Relaxed surfaces of ScIrB2O6 (R-3)

Miller indices refer to the conventional cell with roughly a = 4.7 Å, c = 14.9 Å. A slab's termination, or an adsorbate's site, needn't be the most stable one. Unless it was free, the lattice is the bulk crystal's, which may come from another functional.

A (10-14) slab (8 B, 4 Ir, 24 O and 4 Sc atoms), relaxed in r2SCAN:
40
Lattice="4.7308 0 0 0 7.3877 0 0 0 24.837" pbc="T T F"
O 0.698 2.894 7.541
O 3.948 6.662 7.526
O 1.324 0.185 8.2
B 4.659 0.176 8.223
O 3.327 3.826 8.229
Ir 2.319 2.009 8.325
B 4.728 3.772 8.281
Sc 2.413 5.729 8.367
O 4.022 1.06 9.103
O 0.661 4.704 9.092
O 1.704 2.317 10.191
O 3.059 5.966 10.299
Sc 4.712 1.321 11.017
B 2.386 3.238 10.976
O 3.754 3.215 11.007
Ir 0.009 5.021 11.022
O 0.989 6.845 11.056
B 2.36 6.835 11.11
O 1.669 4.063 11.798
O 3.037 0.357 11.88
O 0.697 1.624 13.039
O 4.059 5.33 12.957
B 0.005 6.24 13.727
Ir 2.357 0.666 13.815
O 3.342 2.472 13.83
Sc 2.384 4.366 13.82
O 1.376 6.23 13.781
B 4.71 2.449 13.861
O 4.038 7.109 14.538
O 0.661 3.37 14.646
O 1.705 0.983 15.745
O 3.074 4.627 15.734
Ir 0.046 3.678 16.512
Sc 4.683 7.345 16.47
B 2.368 1.915 16.556
O 3.769 1.861 16.608
O 1.042 5.502 16.637
B 2.437 5.511 16.614
O 1.667 2.793 17.297
O 3.149 6.413 17.311

A (01-12) slab (6 B, 3 Ir, 18 O and 3 Sc atoms), relaxed in r2SCAN:
30
Lattice="4.7308 0 0 0 5.6743 0 0 0 27.7383" pbc="T T F"
O 1.157 4.735 8.649
B 4.616 4.74 9.045
O 3.765 0.199 9.244
O 3.937 3.585 9.472
Sc 4.621 1.771 10.298
Ir 2.389 4.633 10.286
O 1.614 2.778 11.022
O 0.791 0.004 11.176
B 2.31 2.243 12.097
O 3.699 2.197 12.081
O 3.426 4.936 12.082
B 0.06 4.98 12.106
O 1.67 1.654 13.15
O 0.724 4.372 13.148
Ir 0 2.595 13.869
Sc 2.365 5.432 13.869
O 4.007 0.819 14.59
O 3.061 3.537 14.589
B 4.671 0.21 15.632
B 2.421 2.948 15.641
O 1.305 0.254 15.656
O 1.032 2.994 15.657
O 3.94 5.186 16.562
O 3.117 2.413 16.716
Sc 0.11 3.419 17.441
Ir 2.342 0.557 17.452
O 0.794 1.605 18.267
O 0.966 4.991 18.495
B 0.114 0.45 18.694
O 3.574 0.455 19.089

A (0001) slab (12 B, 6 Ir, 36 O and 6 Sc atoms), relaxed in r2SCAN:
60
Lattice="4.7308 0 0 0 8.194 0 0 0 29.8211" pbc="T T F"
O 1.525 1.943 8.142
Ir 0.07 0.464 8.314
B 0.559 2.905 8.406
O 0.644 4.189 8.492
O 0.905 6.935 8.634
O 2.954 7.975 8.626
O 4.088 2.167 8.704
B 2.325 6.768 8.664
O 2.942 5.624 8.837
Sc 4.635 5.411 9.84
Sc 2.457 1.354 9.917
O 1.611 2.903 11.143
O 3.701 4.035 11.192
B 2.322 4.095 11.231
O 1.405 8.181 11.229
O 4.062 1.185 11.301
O 1.647 5.283 11.284
O 4.045 7.01 11.251
B 0.023 8.182 11.277
Ir 4.724 2.732 12.421
Ir 2.37 6.821 12.426
O 3.04 0.165 13.64
O 0.99 1.386 13.635
B 2.365 1.364 13.597
O 3.062 2.552 13.627
O 0.674 4.262 13.641
B 0.003 5.46 13.594
O 3.357 5.469 13.628
O 0.703 6.646 13.639
Sc 0 0 14.911
Sc 2.365 4.097 14.911
O 4.028 1.548 16.182
O 1.374 2.725 16.193
B 4.728 2.734 16.227
O 4.057 3.932 16.181
O 1.669 5.642 16.195
B 2.366 6.83 16.224
O 3.741 6.808 16.186
O 1.69 8.029 16.181
Ir 2.361 1.373 17.395
Ir 0.007 5.462 17.4
B 4.708 0.012 18.545
O 3.084 2.911 18.538
O 0.669 7.009 18.52
O 3.325 0.013 18.592
O 0.686 1.184 18.571
B 2.409 4.099 18.59
O 1.03 4.159 18.629
O 3.12 5.291 18.678
Sc 2.273 6.84 19.904
Sc 0.096 2.783 19.981
O 1.788 2.57 20.984
O 0.643 6.027 21.117
O 1.777 0.219 21.195
O 3.826 1.259 21.187
B 2.406 1.426 21.157
O 4.087 4.005 21.329
B 4.172 5.289 21.415
Ir 4.661 7.73 21.507
O 3.206 6.251 21.679

A (10-17) slab (24 B, 12 Ir, 72 O and 12 Sc atoms), relaxed in r2SCAN:
120
Lattice="9.4616 0 0 -2.3654 10.7761 0 0 0 26.3343" pbc="T T F"
O 3.444 1.075 7.18
O 5.668 0.487 7.437
O 0.968 0.992 7.373
B 4.763 1.397 7.707
B -0.007 1.724 8.049
Sc 2.502 2.707 7.953
O 8.155 1.523 8.145
O 4.666 2.632 8.32
O 1.556 7.828 8.389
O 6.401 7.913 8.419
Ir 0.027 10.765 8.429
Ir 4.785 10.632 8.538
O 0.602 2.889 8.597
O 3.688 8.837 8.816
B 2.298 8.862 8.824
B 7.09 8.949 8.924
O -0.982 9.006 8.914
O 3.003 4.303 9.242
O 7.811 4.285 9.399
O 1.681 9.974 9.427
Sc 0.01 7.213 9.48
Sc 4.845 7.21 9.471
O 6.446 9.992 9.566
O 5.681 5.31 9.748
B 2.321 5.346 9.844
O 0.945 5.364 9.821
B 7.083 5.297 9.869
O 6.438 0.768 10.147
O 1.677 0.695 10.216
Ir 4.666 3.551 10.228
Ir -0.031 3.618 10.36
O 3.043 6.373 10.402
O 7.715 6.425 10.426
O 3.711 1.791 10.732
B 7.1 1.871 10.68
B 2.343 1.774 10.797
O 8.458 1.859 10.851
Sc 2.372 10.774 11.232
Sc 9.419 0.025 11.327
O 6.322 2.839 11.263
O 0.692 7.931 11.26
O 5.408 7.925 11.291
O 1.652 2.796 11.368
O -1.379 8.976 11.794
B -0.009 8.983 11.821
O 3.338 8.969 11.772
B 4.706 8.972 11.845
O 4.095 4.357 12.059
O -0.71 4.367 12.162
Ir 2.372 7.185 12.194
Ir 7.093 7.204 12.223
O 0.681 10.066 12.307
O 5.378 10.05 12.361
B -0.011 5.445 12.631
O 1.371 5.434 12.63
B 4.743 5.441 12.607
O 6.117 5.443 12.654
O 5.433 0.813 13.127
Sc 7.062 3.606 13.139
O 0.685 0.756 13.16
Sc 2.399 3.663 13.195
O -0.685 6.513 13.175
O 4.029 6.456 13.207
B 0.011 1.824 13.703
O 3.344 1.826 13.68
B 4.719 1.828 13.727
O 8.091 1.835 13.704
O 1.718 7.996 13.973
O 6.415 7.979 14.028
Ir 2.369 0.065 14.111
Ir 7.09 0.084 14.14
O 0.71 2.902 14.172
O 5.366 2.912 14.275
O -0.986 9.069 14.54
B 2.39 9.073 14.489
B 7.105 9.062 14.514
O 3.759 9.076 14.563
O 7.81 4.473 14.966
Sc 0.043 7.244 15.007
O 1.688 10.121 15.043
O 3.139 4.43 15.071
Sc 4.724 7.271 15.102
O 6.404 10.114 15.074
O 1.004 5.41 15.483
B 7.118 5.495 15.537
O 5.751 5.478 15.602
B 2.361 5.398 15.655
O 1.747 0.844 15.908
O 6.419 0.896 15.932
Ir 0.031 3.652 15.974
Ir 4.795 3.718 16.107
O 7.784 6.574 16.118
O 3.024 6.501 16.187
B 7.141 1.923 16.491
O 8.517 1.905 16.514
B 2.379 1.972 16.465
O 3.781 1.959 16.587
O 0.65 8.053 16.768
Sc -0.01 0.056 16.855
Sc 4.617 0.059 16.863
O 1.65 2.984 16.935
O 5.416 8.071 16.907
O 6.458 2.966 17.092
O -1.384 9.039 17.421
B 0.006 9.096 17.411
O 3.408 9.208 17.518
B 4.798 9.184 17.51
O -0.602 4.38 17.738
Ir 2.311 7.413 17.796
Ir 7.069 7.28 17.906
O 0.695 10.132 17.915
O 5.54 10.217 17.946
O 4.795 4.637 18.015
O 1.306 5.746 18.189
B 0.007 5.545 18.285
Sc 6.96 4.562 18.381
B 4.699 5.872 18.628
O 3.794 6.782 18.898
O -0.968 6.277 18.962
O 6.017 6.195 19.155
